Relaxed structures from a DFT study of interstitial H in amorphous In-Ga-Zn oxide (In:Ga:Zn = 5:1:3)

They can include metastable forms and reference structures, such as a clean host or a free molecule. Learned potentials proposed many of the starting structures, and made any amorphous part.

A periodic cell (Ga8HIn40O96Zn24, charge +1), relaxed in r2SCAN:
169
Lattice="12.9704 0 0 0 12.9704 0 0 0 12.9704" pbc="T T T"
O 10.815 7.05 0.046
O 5.769 4.239 0.087
O 0.311 4.513 0.204
O 10.382 2.797 0.261
In 11.155 4.939 0.522
O 10.537 10.079 0.517
Zn 12.187 11.211 0.45
Zn 4.071 4.356 0.918
O 2.961 6.015 0.966
O 11.019 12.801 0.984
O 2.319 0.664 1.125
O 7.808 1.078 1.095
In 1.151 2.703 1.089
In 7.48 4.542 1.115
In 4.097 7.793 1.103
Zn 4.341 0.726 1.161
O 5.894 8.93 1.222
In 2.838 11.14 1.261
O 2.611 9.121 1.522
O 4.8 11.812 1.537
Zn 7.545 7.888 1.616
H 7.724 0.282 1.673
Zn 9.407 2.201 1.77
O 0.699 11.237 1.756
In 6.577 10.717 2.013
In 0.572 8.997 2.095
Ga 10.184 9.813 2.234
O 7.377 6.18 2.38
O 10.457 5.299 2.506
O 12.913 1.768 2.635
O 8.423 9.338 2.649
O 8.016 3.372 2.709
O 4.48 4.402 2.81
O 0.628 6.996 2.773
In 11.424 0.227 2.899
O 4.964 1.392 2.926
O 1.841 3.788 2.861
In 1.405 0.143 3.032
O 7.094 12.499 3.004
In 2.378 5.849 3.064
O 11.518 8.823 3.059
Zn 6.899 1.781 3.168
O 4.298 7.145 3.155
Zn 5.701 5.764 3.415
O 10.365 11.281 3.389
O 9.777 1.33 3.475
O 2.953 11.787 3.457
In 11.743 6.514 3.724
In 3.611 2.791 3.784
In 4.915 12.396 3.866
In 8.838 5.071 4.024
O 5.604 10.359 4.016
In 8.704 12.419 4.245
O 0.872 9.671 4.29
O 12.79 12.421 4.282
In 0.453 2.959 4.44
O 2.104 1.518 4.471
In 4.806 8.494 4.646
O 12.28 4.666 4.697
In 8.654 8.806 4.719
In 11.918 10.407 4.724
O 9.72 6.884 4.84
O 6.793 5.14 4.859
O 6.822 7.997 5.037
Zn 2.253 10.933 5.008
O 7.396 1.432 5.058
O 2.219 6.242 5.155
In 1.399 8.102 5.528
O 8.091 10.764 5.456
In 9.946 1.947 5.611
O 4.514 3.05 5.655
O 12.477 7.183 5.717
O 3.289 9.436 5.703
O 10.104 12.821 5.714
O 8.921 3.741 5.781
O 12.069 2.018 5.944
In 6.608 3.313 5.938
O 10.338 9.438 5.877
Zn 6.234 10.702 5.982
O 5.2 12.477 5.982
O 1.526 3.647 6.227
In 12.961 0.178 6.312
In 0.136 5.236 6.549
In 6.652 6.557 6.524
O 4.638 7.245 6.492
Zn 10.744 7.587 6.517
O 1.912 12.17 6.484
Zn 6.835 0.438 6.699
O 12.315 11.158 6.71
Zn 3.188 6.028 6.835
Ga 3.123 3.053 6.867
In 9.705 11.194 6.943
Zn 3.694 12.676 7.354
O 1.553 8.819 7.518
O 6.726 4.76 7.599
O 5.796 9.952 7.716
O 9.798 1.85 7.812
O 6.866 2.11 7.752
In 3.787 9.12 7.824
O 7.946 12.211 7.819
O 3.003 1.566 7.911
Zn 8.523 3.394 7.894
In 1.031 10.825 7.943
O 3.575 4.5 8.011
O 1.383 6.181 8.039
O 11.849 4.509 8.099
O 7.826 7.401 8.084
O 0.144 0.862 8.441
In 11.718 2.477 8.435
O 10.924 7.597 8.38
O 3.008 10.983 8.674
O 10.524 11.835 8.684
Zn 5.231 4.649 8.886
Zn 6.495 8.48 8.935
O 4.954 12.796 8.951
Ga 1.678 1.607 9.174
O 4.698 7.77 9.193
In 0.639 7.881 9.176
In 6.594 11.361 9.225
Zn 5.892 1.475 9.29
Zn 2.038 4.847 9.311
Zn 7.869 5.852 9.342
In 9.251 0.383 9.355
O 9.194 4.383 9.373
Zn 9.431 8.474 9.4
In 11.005 5.798 9.569
O 0.242 10.067 9.729
O 1.03 3.245 9.752
O 7.785 9.633 10.102
O 7.307 0.247 10.222
O 4.929 2.881 10.334
O 6.299 5.305 10.33
In 11.539 11.157 10.289
O 10.658 1.809 10.362
O 9.257 6.824 10.44
O 2.249 8.441 10.454
In 3.705 11.89 10.456
O 2.574 0.874 10.688
O 12.484 7.03 10.665
Ga 3.692 7.341 10.679
O 5.329 10.682 10.798
O 2.849 5.686 10.857
O 10.59 9.339 10.918
In 9.488 3.43 11.264
Ga 6.247 3.81 11.35
O 11.308 4.524 11.28
O 9.818 12.279 11.285
Zn 12.929 3.472 11.371
Zn 1.413 9.815 11.495
Ga 3.75 2.097 11.557
O 7.608 2.61 11.635
O 12.63 12.175 11.732
Ga 11.781 8.207 11.94
In 6.232 9.322 12.03
In 9.075 10.43 12.045
O 4.758 7.807 12.091
O 2.465 11.368 12.096
Zn 1.34 0.137 12.221
In 7.052 0.447 12.236
In 11.226 0.878 12.224
Ga 9.136 6.908 12.231
O 4.958 0.897 12.325
O 0.208 1.803 12.373
Zn 1.856 5.415 12.449
O 8.867 5.128 12.7
O 8.083 8.331 12.716
O 2.927 3.19 12.792
O 0.102 9.171 12.835
O 7.312 11.213 12.926

A periodic cell (Ga8HIn40O96Zn24, charge +1), relaxed in HSE06:
169
Lattice="12.9704 0 0 0 12.9704 0 0 0 12.9704" pbc="T T T"
O 5.766 4.373 0.002
O 10.815 7.03 0.036
O 0.32 4.501 0.227
O 10.382 2.783 0.253
In 11.15 4.928 0.533
O 10.516 10.121 0.538
Zn 12.184 11.223 0.453
Zn 4.111 4.313 0.947
O 2.999 5.979 1.023
O 11.084 12.839 1.003
O 2.305 0.683 1.134
O 7.765 1.056 1.113
In 1.18 2.7 1.084
In 7.42 4.554 1.115
In 4.107 7.773 1.12
Zn 4.322 0.659 1.165
O 5.898 8.898 1.23
In 2.822 11.081 1.276
O 4.769 11.743 1.514
Zn 7.571 7.89 1.623
O 2.597 9.068 1.559
H 7.647 0.271 1.703
Zn 9.38 2.19 1.756
O 0.714 11.208 1.751
In 6.553 10.685 2.014
In 0.538 9.011 2.097
Ga 10.179 9.862 2.255
O 7.403 6.18 2.386
O 10.48 5.289 2.52
O -0.001 1.809 2.642
O 8.027 3.383 2.668
O 4.859 4.135 2.706
O 0.544 7.007 2.724
O 8.433 9.346 2.662
In 11.455 0.279 2.913
O 4.942 1.301 2.934
O 1.977 3.834 2.854
In 1.447 0.169 3.044
O 7.087 12.44 2.985
Zn 6.83 1.858 3.131
In 2.272 5.921 3.058
O 11.514 8.876 3.072
O 4.298 7.071 3.168
Zn 5.711 5.712 3.407
O 10.373 11.33 3.399
O 9.794 1.342 3.471
O 2.953 11.782 3.462
In 11.718 6.518 3.746
In 3.686 2.795 3.765
In 4.925 12.355 3.877
In 8.838 5.075 3.993
O 5.567 10.313 4.017
In 8.693 12.458 4.215
O 0.85 9.664 4.324
O 12.819 12.445 4.261
In 0.517 2.988 4.429
O 2.15 1.558 4.454
O 12.353 4.69 4.679
In 4.795 8.437 4.662
In 8.653 8.827 4.72
In 11.914 10.45 4.724
O 9.716 6.897 4.816
O 6.83 5.147 4.862
O 7.316 1.446 5.006
Zn 2.262 10.909 5.008
O 2.213 6.309 5.127
O 6.829 8.037 5.087
O 8.088 10.793 5.436
In 10.012 1.965 5.604
O 4.524 3.099 5.648
In 1.358 8.118 5.577
O 8.947 3.717 5.743
O 12.46 7.168 5.737
O 3.289 9.401 5.72
O 10.045 12.855 5.714
O 12.114 2.005 5.851
In 6.631 3.31 5.914
O 10.332 9.474 5.872
Zn 6.236 10.67 5.973
O 5.198 12.45 5.981
O 1.548 3.689 6.216
In 0.041 0.209 6.298
In 6.67 6.545 6.514
O 4.66 7.195 6.476
Zn 10.73 7.619 6.515
O 1.918 12.161 6.486
In 0.117 5.224 6.568
Zn 6.83 0.437 6.672
O 12.32 11.217 6.697
Zn 3.178 6.02 6.808
Ga 3.131 3.06 6.851
In 9.672 11.228 6.923
Zn 3.701 12.68 7.359
O 1.533 8.842 7.539
O 6.762 4.736 7.562
O 6.872 2.1 7.735
O 5.776 9.964 7.725
O 9.831 1.837 7.815
In 3.771 9.16 7.828
O 7.923 12.21 7.83
O 2.991 1.577 7.892
Zn 8.531 3.369 7.886
In 1.006 10.839 7.944
O 3.574 4.501 8.003
O 1.373 6.194 8.03
O 11.856 4.489 8.121
O 7.782 7.386 8.096
O 0.15 0.919 8.424
O 10.838 7.563 8.375
In 11.696 2.48 8.517
O 2.976 10.994 8.687
O 10.477 11.784 8.695
Zn 5.256 4.624 8.825
Zn 6.458 8.478 8.925
O 4.947 12.788 8.971
Ga 1.69 1.632 9.177
O 4.641 7.809 9.187
In 0.67 7.885 9.199
In 6.583 11.357 9.236
Zn 5.91 1.459 9.284
Zn 2.056 4.866 9.31
Zn 7.886 5.832 9.327
In 9.251 0.362 9.358
O 9.206 4.354 9.378
Zn 9.391 8.453 9.429
In 10.994 5.796 9.571
O 0.213 10.08 9.716
O 1.058 3.26 9.782
O 7.746 9.62 10.117
O 7.321 0.237 10.24
O 4.94 2.861 10.332
O 6.298 5.292 10.27
In 11.511 11.142 10.299
O 10.642 1.798 10.377
O 9.248 6.794 10.459
O 2.226 8.469 10.482
In 3.695 11.874 10.46
O 12.456 7.05 10.631
O 2.583 0.876 10.684
Ga 3.671 7.375 10.69
O 5.322 10.689 10.809
O 2.819 5.731 10.867
O 10.565 9.337 10.94
In 9.484 3.435 11.286
Ga 6.248 3.824 11.317
O 11.306 4.521 11.285
O 9.826 12.269 11.295
Zn 12.938 3.479 11.394
Zn 1.369 9.848 11.498
Ga 3.762 2.093 11.557
O 7.601 2.622 11.641
O 12.623 12.168 11.718
Ga 11.766 8.195 11.934
In 6.232 9.328 12.035
O 4.731 7.846 12.101
In 9.068 10.433 12.065
O 2.464 11.371 12.108
Zn 1.339 0.136 12.221
In 7.042 0.462 12.241
In 11.24 0.877 12.227
Ga 9.129 6.886 12.245
O 4.969 0.917 12.352
O 0.212 1.801 12.378
Zn 1.904 5.384 12.489
O 8.867 5.114 12.738
O 8.081 8.314 12.717
O 2.939 3.198 12.785
O 0.074 9.166 12.835
O 7.301 11.189 12.925

A periodic cell (Ga8HIn40O96Zn24, charge -1), relaxed in r2SCAN:
169
Lattice="12.9704 0 0 0 12.9704 0 0 0 12.9704" pbc="T T T"
O 10.766 7.042 0.013
O 5.763 4.277 0.079
O 10.329 2.788 0.265
O 0.253 4.501 0.272
In 11.101 4.933 0.534
O 10.514 10.069 0.473
Zn 12.155 11.211 0.45
Zn 4.063 4.375 0.892
O 2.955 6.04 0.972
O 10.963 12.817 0.964
O 7.542 1.605 1.105
In 7.518 4.33 1.099
In 4.115 7.815 1.082
O 2.299 0.635 1.176
Zn 4.343 0.743 1.218
In 1.128 2.704 1.157
O 5.918 8.95 1.16
In 2.82 11.173 1.277
O 2.639 9.146 1.536
Zn 7.541 7.835 1.551
O 4.785 11.814 1.56
Zn 9.345 2.113 1.769
O 0.66 11.25 1.785
In 6.601 10.759 1.955
In 0.609 8.977 2.093
Ga 10.191 9.758 2.195
O 7.361 6.108 2.279
O 10.501 5.332 2.511
O 8.441 9.266 2.629
O 12.898 1.752 2.689
O 8.128 3.436 2.843
O 4.393 4.425 2.819
O 0.675 6.97 2.77
In 11.423 0.21 2.878
O 1.801 3.772 2.922
O 4.936 1.376 2.986
Zn 6.982 1.6 3.037
O 11.57 8.79 2.97
In 1.408 0.136 3.095
In 2.423 5.82 3.079
O 4.353 7.153 3.123
O 7.061 12.472 3.078
Zn 5.729 5.714 3.317
O 10.389 11.259 3.309
O 9.76 1.258 3.492
O 2.963 11.787 3.496
In 11.783 6.501 3.728
In 3.602 2.779 3.819
In 4.95 12.365 3.893
In 8.863 5.059 4.041
O 5.624 10.324 4.001
In 8.73 12.316 4.235
O 0.945 9.668 4.268
O 12.767 12.434 4.32
O 2.094 1.516 4.519
In 0.434 2.921 4.527
In 4.809 8.501 4.617
In 11.988 10.425 4.648
O 12.249 4.63 4.746
In 8.69 8.776 4.708
O 6.757 5.132 4.843
O 9.715 6.852 4.875
O 7.406 1.425 5.077
Zn 2.304 10.94 5.064
O 2.244 6.241 5.151
O 6.841 8.075 5.197
In 1.441 8.103 5.52
O 8.082 10.713 5.457
In 9.831 1.856 5.633
O 10.455 9.457 5.628
O 4.51 3.071 5.681
O 12.521 7.178 5.671
O 8.894 3.727 5.839
O 3.35 9.456 5.753
O 10.073 12.717 5.77
In 6.611 3.295 5.938
O 12.001 1.947 6.02
Zn 6.248 10.662 6.027
O 5.214 12.426 6.027
O 1.524 3.652 6.278
In 12.854 0.075 6.404
O 4.595 7.217 6.419
In 6.558 6.511 6.46
Zn 10.86 7.782 6.526
O 1.917 12.185 6.524
In 0.09 5.23 6.588
Zn 6.847 0.436 6.733
O 12.411 11.012 6.717
Ga 3.146 3.088 6.925
Zn 3.109 6.036 6.887
In 9.633 11.035 7.031
Zn 3.705 12.684 7.376
O 1.632 8.725 7.532
O 6.728 4.865 7.658
O 9.708 1.84 7.833
O 6.836 2.136 7.773
O 5.889 9.868 7.806
O 2.986 1.577 7.929
Zn 8.499 3.42 7.914
In 3.907 8.972 7.875
O 9.122 9.153 7.855
In 1.146 10.735 7.931
O 7.873 12.19 7.905
O 11.852 4.408 8.123
O 3.601 4.526 8.052
O 1.354 6.11 8.069
H 7.309 7.204 8.313
O 11.45 7.422 8.325
In 11.662 2.383 8.395
O 0.139 0.83 8.495
Zn 7.387 8.831 8.586
O 10.63 12.018 8.585
O 3.113 10.896 8.663
Zn 5.129 5.335 8.891
O 4.909 12.867 9.007
O 4.389 7.271 9.061
Ga 1.667 1.612 9.193
In 0.593 7.827 9.157
Zn 10.107 8.522 9.33
In 9.179 0.359 9.363
Zn 5.879 1.561 9.363
O 9.204 4.449 9.362
Zn 2.066 4.81 9.351
Zn 7.87 5.876 9.413
In 6.489 11.431 9.365
In 11.101 5.709 9.6
O 0.25 10.091 9.708
O 1.051 3.232 9.818
In 11.582 11.272 10.208
O 7.267 0.267 10.345
O 9.342 6.927 10.293
O 7.648 9.803 10.346
O 10.627 1.814 10.358
O 4.838 2.907 10.398
O 6.299 5.447 10.406
O 2.195 8.443 10.461
In 3.624 11.919 10.473
O 2.526 0.872 10.724
Ga 3.576 7.285 10.706
O 12.519 7.003 10.766
O 10.717 9.402 10.929
O 5.182 10.698 10.875
O 2.736 5.645 10.959
O 9.847 12.268 11.23
In 9.456 3.426 11.25
Ga 6.157 3.885 11.301
O 11.307 4.482 11.308
O 7.544 2.692 11.43
Zn 12.943 3.452 11.413
Zn 1.379 9.826 11.486
Ga 3.718 2.091 11.614
O 12.62 12.191 11.749
O 4.703 7.815 12.046
Ga 11.804 8.21 12
In 6.216 9.3 11.957
In 9.05 10.451 11.991
Ga 9.123 6.898 12.123
O 2.4 11.375 12.124
In 11.202 0.893 12.213
Zn 1.315 0.149 12.279
In 7.037 0.551 12.392
O 4.9 0.871 12.367
O 0.182 1.804 12.44
Zn 1.737 5.469 12.538
O 8.84 5.127 12.646
O 8.079 8.29 12.667
O 2.894 3.154 12.878
O 0.124 9.171 12.881
O 7.356 11.307 12.967

A periodic cell (Ga8HIn40O96Zn24, charge -1), relaxed in HSE06:
169
Lattice="12.9704 0 0 0 12.9704 0 0 0 12.9704" pbc="T T T"
O 7.344 11.284 0
O 5.786 4.278 0.094
O 10.336 2.792 0.254
O 0.257 4.498 0.267
In 11.104 4.93 0.523
O 10.495 10.089 0.48
Zn 12.152 11.213 0.452
Zn 4.083 4.368 0.91
O 2.982 6.044 0.99
O 11.008 12.838 0.971
O 7.565 1.48 1.132
In 7.532 4.437 1.099
In 4.117 7.831 1.094
O 2.282 0.625 1.18
Zn 4.324 0.723 1.232
In 1.128 2.705 1.153
O 5.917 8.964 1.156
In 2.796 11.162 1.276
Zn 7.555 7.878 1.549
O 2.627 9.142 1.533
O 4.752 11.794 1.57
Zn 9.32 2.113 1.746
O 0.665 11.228 1.784
In 6.569 10.77 1.95
In 0.603 8.973 2.097
Ga 10.205 9.763 2.202
O 7.346 6.156 2.285
O 10.522 5.332 2.505
O 8.465 9.271 2.65
O 12.91 1.761 2.688
O 8.14 3.467 2.784
O 4.394 4.424 2.841
O 0.679 6.967 2.767
In 11.424 0.236 2.883
O 1.813 3.775 2.913
O 4.912 1.358 3.001
Zn 6.968 1.571 3.031
O 11.582 8.797 2.966
In 1.41 0.144 3.092
In 2.43 5.821 3.077
O 4.364 7.167 3.125
O 7.041 12.431 3.115
Zn 5.731 5.719 3.334
O 10.409 11.27 3.309
O 9.752 1.25 3.49
O 2.949 11.796 3.505
In 11.802 6.483 3.722
In 3.604 2.778 3.827
In 4.933 12.351 3.903
In 8.887 5.035 4.046
O 5.593 10.312 4.011
In 8.737 12.281 4.211
O 0.926 9.66 4.291
O 12.771 12.448 4.306
O 2.083 1.527 4.512
In 0.443 2.933 4.513
In 4.812 8.486 4.635
In 8.699 8.766 4.713
In 11.988 10.45 4.661
O 12.26 4.624 4.75
O 6.786 5.125 4.844
O 9.715 6.84 4.865
O 7.363 1.465 5.056
O 2.273 6.276 5.128
Zn 2.31 10.915 5.062
O 6.851 8.073 5.203
In 1.424 8.096 5.526
O 8.084 10.696 5.452
In 9.84 1.836 5.625
O 10.464 9.462 5.63
O 4.504 3.091 5.681
O 12.527 7.146 5.663
O 8.921 3.704 5.821
O 3.348 9.43 5.764
O 10.004 12.715 5.771
In 6.605 3.301 5.935
O 12.008 1.926 5.996
Zn 6.248 10.663 6.025
O 5.219 12.429 6.02
O 1.537 3.674 6.258
In 12.941 0.106 6.383
O 4.616 7.205 6.428
In 6.573 6.51 6.45
Zn 10.87 7.771 6.504
O 1.946 12.173 6.532
In 0.079 5.208 6.6
Zn 6.856 0.449 6.713
O 12.435 11.069 6.704
Ga 3.148 3.109 6.927
Zn 3.107 6.037 6.872
In 9.602 11.037 7.033
Zn 3.717 12.703 7.372
O 1.607 8.727 7.525
O 6.746 4.878 7.649
O 9.71 1.818 7.83
O 6.833 2.146 7.762
O 5.875 9.88 7.811
O 2.981 1.597 7.923
Zn 8.509 3.407 7.899
In 3.906 8.98 7.87
O 9.117 9.162 7.861
In 1.138 10.729 7.928
O 7.853 12.194 7.912
O 11.864 4.378 8.137
O 3.609 4.542 8.051
O 1.343 6.109 8.058
H 7.277 7.211 8.306
O 11.442 7.393 8.308
In 11.644 2.36 8.387
O 0.157 0.871 8.476
Zn 7.382 8.849 8.59
O 10.597 11.982 8.602
O 3.092 10.872 8.68
Zn 5.136 5.376 8.887
O 4.895 12.863 9.013
O 4.369 7.3 9.071
In 0.585 7.821 9.144
Ga 1.681 1.634 9.203
Zn 10.116 8.501 9.318
In 9.177 0.342 9.37
Zn 5.877 1.557 9.354
O 9.216 4.424 9.36
Zn 2.083 4.833 9.359
Zn 7.874 5.844 9.411
In 6.478 11.442 9.37
In 11.097 5.693 9.593
O 0.224 10.096 9.69
O 1.096 3.246 9.85
In 11.561 11.258 10.217
O 7.271 0.271 10.35
O 9.341 6.91 10.278
O 10.622 1.797 10.361
O 4.852 2.889 10.423
O 6.303 5.425 10.407
O 7.627 9.816 10.357
O 2.159 8.441 10.459
In 3.609 11.902 10.464
O 2.538 0.868 10.724
O 12.498 7.009 10.736
Ga 3.558 7.314 10.715
O 10.702 9.393 10.93
O 5.188 10.735 10.892
O 2.731 5.674 10.973
O 9.842 12.258 11.24
In 9.465 3.416 11.253
Ga 6.168 3.873 11.316
O 11.305 4.478 11.3
Zn 12.945 3.45 11.414
O 7.561 2.694 11.461
Zn 1.353 9.831 11.478
Ga 3.726 2.079 11.629
O 12.609 12.188 11.737
Ga 11.804 8.203 11.985
In 6.208 9.324 11.962
In 9.04 10.448 11.996
Ga 9.131 6.909 12.104
O 4.677 7.864 12.053
O 2.395 11.37 12.118
In 11.208 0.889 12.211
Zn 1.309 0.146 12.271
In 7.031 0.542 12.389
O 4.913 0.882 12.396
O 0.18 1.802 12.444
O 8.853 5.142 12.634
Zn 1.757 5.477 12.567
O 8.076 8.286 12.653
O 2.911 3.139 12.901
O 0.11 9.159 12.879
O 10.771 7.034 12.964

A periodic cell (Ga8HIn40O96Zn24, charge -1), relaxed in r2SCAN:
169
Lattice="12.9704 0 0 0 12.9704 0 0 0 12.9704" pbc="T T T"
O 5.787 4.331 0.042
O 10.863 7.037 0.069
O 7.538 11.515 0.092
O 10.367 2.796 0.258
O 0.281 4.487 0.261
In 11.141 4.922 0.548
Zn 12.206 11.244 0.478
O 10.601 10.094 0.561
Zn 4.103 4.376 0.913
O 2.929 5.993 1.018
O 5.9 8.919 1.027
O 11.021 12.828 0.996
O 2.313 0.68 1.131
Zn 4.353 0.735 1.145
O 7.524 1.745 1.064
In 1.166 2.699 1.117
In 7.515 4.333 1.117
In 4.067 7.792 1.139
In 2.846 11.133 1.268
O 4.785 11.812 1.494
Zn 7.535 7.871 1.553
O 2.641 9.14 1.663
Zn 9.355 2.172 1.77
In 6.585 10.752 1.844
O 0.713 11.258 1.776
In 0.588 9.016 2.137
O 7.354 6.135 2.251
Ga 10.185 9.792 2.256
O 10.501 5.354 2.514
O 12.905 1.764 2.644
O 8.423 9.308 2.627
O 4.468 4.387 2.818
O 0.687 7.025 2.843
In 11.409 0.224 2.919
O 4.915 1.358 2.927
O 8.149 3.463 2.859
O 1.839 3.772 2.902
In 1.409 0.137 3.037
Zn 6.947 1.631 2.977
O 7.028 12.475 3.007
In 2.415 5.824 3.12
O 11.529 8.815 3.091
O 4.314 7.123 3.158
Zn 5.748 5.741 3.343
O 10.353 11.261 3.414
O 9.753 1.298 3.469
O 2.97 11.797 3.465
In 11.771 6.537 3.72
In 3.612 2.755 3.794
In 4.961 12.353 3.856
In 8.866 5.093 4.028
O 5.612 10.313 3.979
In 8.652 12.398 4.213
O 0.868 9.706 4.312
O 12.784 12.425 4.286
O 2.067 1.506 4.502
In 0.433 2.953 4.451
In 4.83 8.478 4.642
O 12.29 4.68 4.694
In 8.646 8.833 4.712
O 6.804 5.138 4.827
In 11.908 10.425 4.764
O 9.726 6.901 4.869
O 7.354 1.425 5.002
O 6.849 7.967 4.991
Zn 2.285 10.939 5.016
O 2.206 6.221 5.217
In 1.413 8.113 5.51
O 8.054 10.759 5.486
In 9.894 1.931 5.619
O 4.502 3.049 5.662
O 12.486 7.208 5.702
O 3.298 9.423 5.712
O 10.037 12.815 5.702
O 8.927 3.748 5.816
O 12.035 2.011 5.949
In 6.624 3.291 5.873
O 10.319 9.463 5.917
Zn 6.202 10.652 6.029
O 5.194 12.426 6.003
In 0.035 0.205 6.293
O 1.484 3.606 6.266
O 4.682 7.209 6.416
In 0.169 5.262 6.525
In 6.679 6.526 6.48
Zn 10.76 7.612 6.495
O 1.948 12.179 6.491
Zn 6.808 0.455 6.675
O 12.321 11.204 6.716
Ga 3.115 3.067 6.872
Zn 3.213 6.108 6.926
In 9.652 11.227 6.979
Zn 3.726 12.698 7.402
O 1.488 8.896 7.487
O 6.719 4.72 7.553
O 6.873 2.106 7.744
O 9.794 1.888 7.836
O 5.755 9.9 7.801
O 7.919 12.257 7.825
O 3.001 1.572 7.912
Zn 8.504 3.448 7.891
In 3.696 9.188 7.851
O 3.533 4.504 8.028
O 1.363 6.23 8.031
In 1.03 10.909 7.971
O 11.873 4.528 8.08
O 7.711 7.427 8.086
O 0.16 0.823 8.431
In 11.744 2.481 8.412
O 11.145 7.627 8.357
O 3.011 11.047 8.748
O 10.543 11.923 8.673
Zn 5.237 4.65 8.825
Zn 6.226 8.237 9.003
O 4.997 12.846 8.987
O 4.377 7.576 9.054
In 0.494 7.939 9.096
Ga 1.681 1.584 9.178
In 6.605 11.393 9.229
O 9.22 4.476 9.348
Zn 1.929 4.822 9.263
In 9.245 0.432 9.386
Zn 6.011 1.506 9.375
Zn 7.911 5.953 9.37
Zn 9.826 8.58 9.446
In 11.052 5.782 9.578
O 0.942 3.204 9.709
O 0.206 10.138 9.712
O 8.397 10.015 9.871
H 7.758 9.296 10.103
O 7.349 0.238 10.321
O 4.924 2.937 10.322
O 6.275 5.408 10.262
In 11.547 11.258 10.304
O 10.702 1.857 10.361
O 9.349 6.929 10.414
O 2.12 8.48 10.381
Ga 3.442 7.266 10.625
In 3.828 11.931 10.551
O 2.583 0.899 10.698
O 12.493 7.034 10.682
O 2.651 5.617 10.857
O 5.474 10.702 10.876
O 10.743 9.4 11.025
In 9.498 3.466 11.237
Ga 6.239 3.922 11.299
O 11.326 4.536 11.294
O 9.911 12.342 11.308
O 7.591 2.691 11.359
Zn 12.93 3.469 11.385
Zn 1.389 9.874 11.46
Ga 3.77 2.134 11.55
In 6.138 8.858 11.752
O 12.689 12.188 11.773
Ga 11.861 8.201 12.003
O 4.451 7.677 12.085
In 9.11 10.518 12.127
O 2.497 11.364 12.107
Zn 1.383 0.158 12.239
In 11.252 0.918 12.243
Ga 9.192 6.918 12.232
O 4.937 0.878 12.285
In 7.11 0.576 12.379
O 0.23 1.819 12.386
Zn 1.813 5.405 12.525
O 8.863 5.134 12.684
O 8.192 8.39 12.691
O 2.941 3.199 12.812
O 0.194 9.146 12.891
